Relaxed structures: Pnma PdGe(101) on F-43m BP(110)

3 cells of PdGe(101) on 6 of BP(110), with [1-1-1] along [001]; the film is strained by +1.3% and −4.8% in the plane and +1.2% along its normal. The learned potential PET-MAD placed the film on the substrate, for up to three pairs of terminations. DFT then relaxed up to 6 Å on each side of the interface, with the rest of the substrate held and the rest of the film rigid, and the same atoms of each slab alone.

The interface (84 B, 36 Ge, 84 P and 36 Pd atoms), relaxed in r2SCAN+rVV10:
240
Lattice="0 9.0539 0 -9.6031 -4.527 0 0 0 48" pbc="T T F"
P -6.402 1.087 6.814
P -3.201 1.087 6.814
P 0.001 1.087 6.814
P -6.402 5.614 6.814
P -3.201 5.614 6.814
P 0.001 5.614 6.814
B -8.002 -2.498 7.285
B -8.002 2.029 7.285
B -4.801 2.029 7.285
B -1.599 2.029 7.285
B -4.801 6.556 7.285
B -1.599 6.556 7.285
B -6.402 0.004 8.532
B -3.201 0.004 8.532
B 0 0.004 8.532
B -6.402 4.531 8.532
B -3.201 4.531 8.532
B 0 4.531 8.532
P -8.002 -1.1 8.555
P -4.801 -1.1 8.555
P -8.002 3.427 8.555
P -4.801 3.427 8.555
P -1.6 3.427 8.555
P -1.6 7.954 8.555
B -8.002 -2.265 10.165
P -6.401 1.128 10.152
P -3.2 1.128 10.152
P 0.001 1.128 10.152
B -8.002 2.262 10.165
B -4.801 2.262 10.165
B -1.599 2.262 10.165
P -6.401 5.655 10.152
P -3.2 5.655 10.152
P 0.001 5.655 10.152
B -4.801 6.789 10.165
B -1.599 6.789 10.165
P -8.003 -1.132 11.759
P -4.802 -1.132 11.759
B -6.402 0 11.759
B -3.201 0 11.759
B 0 0 11.759
P -8.003 3.395 11.759
P -4.802 3.395 11.759
P -1.601 3.395 11.759
B -6.402 4.527 11.759
B -3.201 4.527 11.759
B 0 4.527 11.759
P -1.601 7.922 11.759
B -8.003 -2.264 13.359
B -4.802 -2.264 13.359
P -6.402 1.132 13.359
P -3.201 1.132 13.359
P 0 1.132 13.359
B -8.003 2.263 13.359
B -4.802 2.264 13.359
B -1.601 2.264 13.359
P -6.402 5.659 13.359
P -3.201 5.659 13.359
P 0 5.659 13.359
B -1.601 6.79 13.359
P -8.003 -1.132 14.96
P -4.802 -1.132 14.96
B -6.402 0 14.96
B -3.201 0 14.96
B 0 0 14.96
P -8.003 3.395 14.96
P -4.802 3.395 14.96
P -1.601 3.395 14.96
B -6.402 4.527 14.96
B -3.201 4.527 14.96
B 0 4.527 14.96
P -1.601 7.922 14.96
B -8.003 -2.264 16.56
B -4.802 -2.264 16.56
P -6.402 1.132 16.56
P -3.201 1.132 16.56
P 0 1.132 16.56
B -8.003 2.263 16.56
B -4.802 2.264 16.56
B -1.601 2.264 16.56
P -6.402 5.659 16.56
P -3.201 5.659 16.56
P 0 5.659 16.56
B -1.601 6.79 16.56
P -8.003 -1.132 18.161
P -4.802 -1.132 18.161
B -6.402 0 18.161
B -3.201 0 18.161
B 0 0 18.161
P -8.003 3.395 18.161
P -4.802 3.395 18.161
P -1.601 3.395 18.161
B -6.402 4.527 18.161
B -3.201 4.527 18.161
B 0 4.527 18.161
P -1.601 7.922 18.161
B -8.003 -2.264 19.761
B -4.802 -2.264 19.761
P -6.402 1.132 19.761
P -3.201 1.132 19.761
P 0 1.132 19.761
B -8.003 2.263 19.761
B -4.802 2.264 19.761
B -1.601 2.264 19.761
P -6.402 5.659 19.761
P -3.201 5.659 19.761
P 0 5.659 19.761
B -1.601 6.79 19.761
P -8.003 -1.132 21.362
P -4.802 -1.132 21.362
B -6.402 0 21.362
B -3.201 0 21.362
B 0 0 21.362
P -8.003 3.395 21.362
P -4.802 3.395 21.362
P -1.601 3.395 21.362
B -6.402 4.527 21.362
B -3.201 4.527 21.362
B 0 4.527 21.362
P -1.601 7.922 21.362
P -9.602 -3.394 22.971
B -8.003 -2.26 22.97
B -4.803 -2.264 22.966
P -9.6 1.137 22.958
P -6.402 1.131 22.959
P -3.203 1.134 22.959
B -8.001 2.266 22.967
B -4.803 2.266 22.968
B -1.599 2.262 22.954
P -6.404 5.661 22.963
P -3.2 5.662 22.966
B -1.599 6.793 22.966
P -1.591 3.403 24.543
P -8.003 -1.131 24.581
P -4.801 -1.133 24.576
B -9.594 0.008 24.55
B -6.403 0.001 24.553
B -3.206 -0.002 24.552
P -8.001 3.406 24.575
P -4.806 3.411 24.576
B -9.597 4.528 24.58
B -6.406 4.536 24.564
B -3.199 4.526 24.565
P -1.599 7.93 24.573
P -9.59 1.149 26.147
P -6.412 1.156 26.134
P -3.213 1.171 26.128
B -1.589 2.225 26.096
P -9.591 -3.399 26.204
B -7.996 -2.261 26.199
B -7.995 2.271 26.17
B -4.808 2.272 26.173
P -6.411 5.665 26.166
P -3.194 5.664 26.18
B -4.803 6.761 26.178
B -1.599 6.771 26.158
B -9.575 -0.061 27.64
B -3.214 -0.012 27.621
P -1.559 3.403 27.629
P -4.822 -1.076 27.722
B -6.424 0.005 27.656
B -6.388 4.543 27.747
B -3.157 4.472 27.694
P -1.641 7.951 27.73
B -0.003 8.964 27.74
P -7.995 -1.135 27.822
P -7.979 3.376 27.825
P -4.787 3.441 27.787
Pd -3.516 0.902 29.528
Ge -6.183 0.973 29.488
Ge -0.399 5.319 29.484
Ge -1.457 2.134 29.598
Ge -6.178 5.611 29.587
Pd -2.806 4.866 29.812
Ge -9.324 -4.303 29.888
Ge -2.518 7.337 29.946
Pd -8.201 -2.06 30.063
Pd -5.017 -1.321 30.083
Pd -8.181 2.409 30.085
Pd -5.112 3.2 30.139
Pd -7.147 0.108 31.708
Pd -0.895 3.375 31.68
Pd -7.377 4.724 31.681
Pd -0.838 7.89 31.736
Pd -4.376 5.806 31.869
Ge -9.437 1.082 32.031
Ge -3.352 3.623 31.997
Pd -4.341 1.325 32.096
Ge -6.538 2.476 32.128
Ge -1.887 0.984 32.514
Ge -8.28 -2.093 32.581
Ge -5.078 -0.954 32.662
Ge -2.706 7.119 33.459
Ge -9.086 4.251 33.61
Ge -6.008 5.637 33.636
Ge -1.315 4.119 34.184
Ge -7.739 1.058 34.257
Ge -4.526 2.529 34.31
Pd -0.422 1.887 34.444
Pd -0.458 6.473 34.445
Pd -6.833 -1.181 34.496
Pd -3.571 0.261 34.503
Pd -6.861 3.42 34.499
Pd -3.629 4.888 34.455
Pd -9.107 -0.329 36.069
Pd -5.906 1.18 36.069
Pd -2.705 2.689 36.069
Pd -9.085 4.139 36.1
Pd -5.884 5.648 36.1
Pd -2.683 7.157 36.1
Ge -8.191 -2.573 36.294
Ge -4.99 -1.064 36.294
Ge -1.788 0.445 36.294
Ge -6.794 3.4 36.972
Ge -3.593 4.909 36.972
Ge -0.392 6.418 36.972
Ge -7.631 0.688 37.877
Ge -4.43 2.197 37.877
Ge -1.229 3.705 37.877
Ge -9.438 -3.925 38.59
Ge -6.237 -2.416 38.59
Ge -3.036 -0.907 38.59
Pd -8.561 -1.539 38.682
Pd -5.36 -0.03 38.682
Pd -2.159 1.479 38.682
Pd -8.492 2.884 38.746
Pd -5.292 4.393 38.746
Pd -2.091 5.902 38.746
Pd -7.605 5.299 40.236
Pd -4.404 6.808 40.236
Pd -1.203 8.317 40.236
Pd -7.585 0.665 40.353
Pd -4.384 2.174 40.353
Pd -1.183 3.683 40.353
Ge -6.711 3.036 40.687
Ge -3.51 4.545 40.687
Ge -0.309 6.054 40.687
Ge -8.444 -1.6 41.199
Ge -5.243 -0.091 41.199
Ge -2.042 1.418 41.199

The strained slab of Pnma PdGe(101) alone (36 Ge and 36 Pd atoms), relaxed in r2SCAN+rVV10:
72
Lattice="0 9.0539 0 -9.6031 -4.527 0 0 0 25.6" pbc="T T F"
Ge -9.148 0.012 6.98
Ge -5.946 1.523 6.979
Ge -2.745 3.031 6.981
Ge -9.194 4.543 7.306
Ge -5.994 6.056 7.309
Ge -2.791 7.564 7.306
Pd -8.292 -2.204 7.668
Pd -5.087 -0.692 7.668
Pd -1.887 0.815 7.669
Pd -8.265 2.283 7.72
Pd -5.064 3.794 7.72
Pd -1.863 5.302 7.72
Pd -7.39 4.661 9.227
Pd -4.188 6.172 9.228
Pd -0.987 7.68 9.228
Pd -7.367 0.078 9.261
Pd -4.165 1.589 9.262
Pd -0.965 3.097 9.262
Ge -6.478 2.436 9.53
Ge -3.276 3.946 9.531
Ge -0.075 5.454 9.531
Ge -8.277 -2.179 10.11
Ge -5.076 -0.669 10.11
Ge -1.875 0.839 10.111
Ge -9.116 4.194 11.017
Ge -5.915 5.703 11.016
Ge -2.714 7.212 11.017
Ge -7.72 1.093 11.698
Ge -4.52 2.602 11.698
Ge -1.319 4.111 11.699
Pd -6.804 -1.148 11.937
Pd -3.604 0.361 11.937
Pd -0.402 1.87 11.937
Pd -6.838 3.455 11.931
Pd -3.637 4.964 11.931
Pd -0.436 6.473 11.931
Pd -9.094 -0.281 13.518
Pd -5.893 1.228 13.518
Pd -2.692 2.737 13.518
Pd -9.072 4.187 13.549
Pd -5.872 5.696 13.549
Pd -2.67 7.205 13.549
Ge -8.178 -2.526 13.742
Ge -4.977 -1.017 13.742
Ge -1.776 0.492 13.742
Ge -6.781 3.447 14.421
Ge -3.58 4.956 14.421
Ge -0.379 6.465 14.421
Ge -7.619 0.735 15.325
Ge -4.418 2.244 15.325
Ge -1.217 3.753 15.325
Ge -9.426 -3.877 16.039
Ge -6.225 -2.368 16.039
Ge -3.024 -0.859 16.039
Pd -8.548 -1.492 16.131
Pd -5.347 0.017 16.131
Pd -2.146 1.526 16.131
Pd -8.48 2.931 16.195
Pd -5.279 4.44 16.195
Pd -2.078 5.949 16.195
Pd -7.592 5.347 17.684
Pd -4.391 6.856 17.684
Pd -1.19 8.365 17.684
Pd -7.572 0.713 17.802
Pd -4.371 2.221 17.802
Pd -1.17 3.731 17.802
Ge -6.698 3.084 18.136
Ge -3.497 4.593 18.136
Ge -0.296 6.102 18.136
Ge -8.432 -1.552 18.647
Ge -5.231 -0.043 18.647
Ge -2.03 1.466 18.647

The interface (84 B, 36 Ge, 84 P and 36 Pd atoms), relaxed in r2SCAN+rVV10:
240
Lattice="0 9.0539 0 -9.6031 -4.527 0 0 0 48" pbc="T T F"
P -6.402 1.087 6.884
P -3.201 1.087 6.884
P 0.001 1.087 6.884
P -6.402 5.614 6.884
P -3.201 5.614 6.884
P 0.001 5.614 6.884
B -8.002 -2.498 7.355
B -8.002 2.029 7.355
B -4.801 2.029 7.355
B -1.599 2.029 7.355
B -4.801 6.556 7.355
B -1.599 6.556 7.355
P -8.002 -1.1 8.625
P -4.801 -1.1 8.625
B -6.402 0.004 8.602
B -3.201 0.004 8.602
B 0 0.004 8.602
P -8.002 3.427 8.625
P -4.801 3.427 8.625
P -1.6 3.427 8.625
B -6.402 4.531 8.602
B -3.201 4.531 8.602
B 0 4.531 8.602
P -1.6 7.954 8.625
B -8.002 -2.265 10.235
P -6.401 1.128 10.223
P -3.2 1.128 10.223
P 0.001 1.128 10.223
B -8.002 2.262 10.235
B -4.801 2.262 10.235
B -1.599 2.262 10.235
P -6.401 5.655 10.223
P -3.2 5.655 10.223
P 0.001 5.655 10.223
B -4.801 6.789 10.235
B -1.599 6.789 10.235
P -8.003 -1.132 11.829
P -4.802 -1.132 11.829
B -6.402 0 11.829
B -3.201 0 11.829
B 0 0 11.829
P -8.003 3.395 11.829
P -4.802 3.395 11.829
P -1.601 3.395 11.829
B -6.402 4.527 11.829
B -3.201 4.527 11.829
B 0 4.527 11.829
P -1.601 7.922 11.829
B -8.003 -2.264 13.429
B -4.802 -2.264 13.429
P -6.402 1.132 13.429
P -3.201 1.132 13.429
P 0 1.132 13.429
B -8.003 2.263 13.429
B -4.802 2.264 13.429
B -1.601 2.264 13.429
P -6.402 5.659 13.429
P -3.201 5.659 13.429
P 0 5.659 13.429
B -1.601 6.79 13.429
P -8.003 -1.132 15.03
P -4.802 -1.132 15.03
B -6.402 0 15.03
B -3.201 0 15.03
B 0 0 15.03
P -8.003 3.395 15.03
P -4.802 3.395 15.03
P -1.601 3.395 15.03
B -6.402 4.527 15.03
B -3.201 4.527 15.03
B 0 4.527 15.03
P -1.601 7.922 15.03
B -8.003 -2.264 16.63
B -4.802 -2.264 16.63
P -6.402 1.132 16.63
P -3.201 1.132 16.63
P 0 1.132 16.63
B -8.003 2.263 16.63
B -4.802 2.264 16.63
B -1.601 2.264 16.63
P -6.402 5.659 16.63
P -3.201 5.659 16.63
P 0 5.659 16.63
B -1.601 6.79 16.63
P -8.003 -1.132 18.231
P -4.802 -1.132 18.231
B -6.402 0 18.231
B -3.201 0 18.231
B 0 0 18.231
P -8.003 3.395 18.231
P -4.802 3.395 18.231
P -1.601 3.395 18.231
B -6.402 4.527 18.231
B -3.201 4.527 18.231
B 0 4.527 18.231
P -1.601 7.922 18.231
B -8.003 -2.264 19.831
B -4.802 -2.264 19.831
P -6.402 1.132 19.831
P -3.201 1.132 19.831
P 0 1.132 19.831
B -8.003 2.263 19.831
B -4.802 2.264 19.831
B -1.601 2.264 19.831
P -6.402 5.659 19.831
P -3.201 5.659 19.831
P 0 5.659 19.831
B -1.601 6.79 19.831
P -8.003 -1.132 21.432
P -4.802 -1.132 21.432
B -6.402 0 21.432
B -3.201 0 21.432
B 0 0 21.432
P -8.003 3.395 21.432
P -4.802 3.395 21.432
P -1.601 3.395 21.432
B -6.402 4.527 21.432
B -3.201 4.527 21.432
B 0 4.527 21.432
P -1.601 7.922 21.432
P -9.598 -3.396 23.035
B -8.001 -2.262 23.038
P -9.596 1.135 23.041
P -6.394 1.135 23.019
P -3.19 1.133 23.041
B -7.996 2.265 23.039
B -4.791 2.264 23.027
B -1.591 2.267 23.026
P -6.397 5.664 23.032
P -3.189 5.665 23.04
B -4.792 6.791 23.027
B -1.591 6.796 23.037
P -7.997 -1.118 24.638
P -4.779 -1.132 24.625
B -6.394 0.001 24.601
B -3.183 -0.006 24.646
P -7.999 3.401 24.648
P -4.774 3.411 24.626
P -1.587 3.4 24.623
B -9.588 4.532 24.641
B -6.394 4.522 24.629
B -3.177 4.531 24.644
B -9.591 0.01 24.652
P -1.588 7.918 24.652
P -9.585 -3.375 26.241
P -6.386 1.166 26.164
B -4.768 2.224 26.161
B -1.575 2.241 26.18
P -6.388 5.73 26.217
B -4.76 6.755 26.201
B -7.993 -2.225 26.258
P -9.596 1.147 26.279
P -3.161 1.114 26.276
B -8.001 2.283 26.264
P -3.169 5.624 26.294
B -1.583 6.78 26.255
B -6.417 4.381 27.518
P -4.777 -1.119 27.737
B -6.321 0.051 27.698
P -7.912 -1.024 27.832
B -3.175 -0.103 27.821
P -4.856 3.344 27.831
P -1.53 3.299 27.795
B -3.171 4.372 27.829
B -0.011 4.513 27.837
B -0.057 0.095 27.861
P -8.043 3.503 27.881
P -1.541 7.896 27.887
Ge -5.825 1.364 29.268
Pd -0.722 1.634 29.586
Pd -0.92 6.319 29.691
Pd -3.952 4.784 29.866
Ge -4.962 -1.979 29.973
Pd -3.715 0.378 29.993
Pd -7.204 3.192 30.046
Pd -7.381 -1.51 30.081
Ge -9.537 -0.4 30.123
Ge -2.899 2.635 30.244
Ge -8.226 -3.687 30.662
Ge -1.606 -0.553 30.724
Ge -9.014 2.789 31.646
Ge -2.629 5.924 31.566
Ge -5.771 4.396 31.67
Ge -7.562 -0.226 32.224
Ge -4.467 1.256 32.278
Ge -1.18 2.77 32.313
Pd -3.479 -0.981 32.512
Pd -0.35 5.15 32.51
Pd -6.769 -2.543 32.6
Pd -0.265 0.543 32.606
Pd -6.724 2.117 32.583
Pd -3.522 3.629 32.555
Pd -8.982 -1.577 34.129
Pd -5.797 -0.095 34.103
Pd -2.594 1.415 34.122
Pd -2.58 5.888 34.139
Pd -9 2.845 34.194
Pd -5.743 4.395 34.191
Ge -4.874 6.749 34.32
Ge -8.066 5.203 34.387
Ge -1.71 8.227 34.358
Ge -6.698 2.117 35.038
Ge -3.497 3.626 35.038
Ge -0.296 5.135 35.038
Ge -7.527 -0.575 35.943
Ge -4.326 0.934 35.943
Ge -1.125 2.442 35.943
Ge -9.342 3.875 36.614
Ge -6.141 5.384 36.614
Ge -2.94 6.893 36.614
Pd -8.449 -2.823 36.784
Pd -5.248 -1.314 36.784
Pd -2.047 0.195 36.784
Pd -8.416 1.637 36.822
Pd -5.215 3.146 36.822
Pd -2.014 4.655 36.822
Pd -7.5 -0.56 38.428
Pd -4.299 0.949 38.428
Pd -1.098 2.458 38.428
Pd -7.515 3.998 38.379
Pd -4.314 5.507 38.379
Pd -1.113 7.016 38.379
Ge -6.596 1.734 38.714
Ge -3.395 3.243 38.714
Ge -0.194 4.752 38.714
Ge -8.391 -2.869 39.321
Ge -5.19 -1.36 39.321
Ge -1.989 0.149 39.321
Ge -9.232 3.47 40.328
Ge -6.031 4.979 40.328
Ge -2.83 6.488 40.328
Pd -6.908 2.693 40.939
Pd -3.707 4.202 40.939
Pd -0.506 5.711 40.939
Pd -6.909 -1.863 40.957
Pd -3.708 -0.354 40.957
Pd -0.507 1.155 40.957
Ge -7.775 0.384 41.16
Ge -4.574 1.893 41.16
Ge -1.373 3.401 41.16

The strained slab of Pnma PdGe(101) alone (36 Ge and 36 Pd atoms), relaxed in r2SCAN+rVV10:
72
Lattice="0 9.0539 0 -9.6031 -4.527 0 0 0 25.6" pbc="T T F"
Ge -6.362 1.285 7.321
Pd -7.08 -1.046 7.516
Ge -9.443 -0.291 7.462
Pd -4.115 0.326 7.524
Pd -0.779 1.926 7.504
Ge -3.154 2.617 7.474
Pd -7.225 3.506 7.468
Pd -3.998 4.879 7.488
Pd -0.774 6.476 7.498
Ge -1.715 -0.356 8.143
Ge -8.069 -3.329 8.167
Ge -4.867 -1.972 8.189
Ge -8.911 2.957 9.144
Ge -5.734 4.447 9.148
Ge -2.517 5.943 9.118
Ge -7.521 -0.139 9.776
Ge -4.342 1.336 9.784
Ge -1.119 2.86 9.776
Pd -6.626 -2.406 10.095
Pd -3.397 -0.91 10.076
Pd -0.21 0.606 10.076
Pd -6.631 2.163 10.061
Pd -3.423 3.644 10.052
Pd -0.226 5.17 10.053
Pd -8.91 -1.568 11.658
Pd -5.702 -0.054 11.66
Pd -2.5 1.448 11.656
Pd -8.877 2.898 11.697
Pd -5.669 4.41 11.696
Pd -2.473 5.912 11.683
Ge -7.982 5.248 11.883
Ge -4.779 6.76 11.881
Ge -1.582 8.264 11.88
Ge -6.602 2.157 12.549
Ge -3.401 3.666 12.549
Ge -0.2 5.175 12.549
Ge -7.43 -0.536 13.455
Ge -4.229 0.973 13.455
Ge -1.028 2.482 13.455
Ge -9.246 3.915 14.125
Ge -6.045 5.424 14.125
Ge -2.843 6.933 14.125
Pd -8.352 -2.784 14.295
Pd -5.152 -1.275 14.295
Pd -1.95 0.234 14.295
Pd -8.32 1.676 14.333
Pd -5.119 3.185 14.333
Pd -1.918 4.694 14.333
Pd -7.404 -0.52 15.94
Pd -4.203 0.988 15.94
Pd -1.002 2.497 15.94
Pd -7.419 4.037 15.89
Pd -4.218 5.546 15.89
Pd -1.017 7.055 15.89
Ge -6.5 1.774 16.226
Ge -3.299 3.282 16.226
Ge -0.097 4.791 16.226
Ge -8.295 -2.83 16.832
Ge -5.094 -1.321 16.832
Ge -1.893 0.188 16.832
Ge -9.136 3.51 17.839
Ge -5.935 5.019 17.839
Ge -2.734 6.528 17.839
Pd -6.813 -1.823 18.468
Pd -3.611 -0.314 18.468
Pd -0.41 1.195 18.468
Pd -6.812 2.733 18.451
Pd -3.611 4.242 18.451
Pd -0.41 5.751 18.451
Ge -7.679 0.423 18.671
Ge -4.478 1.932 18.671
Ge -1.277 3.441 18.671
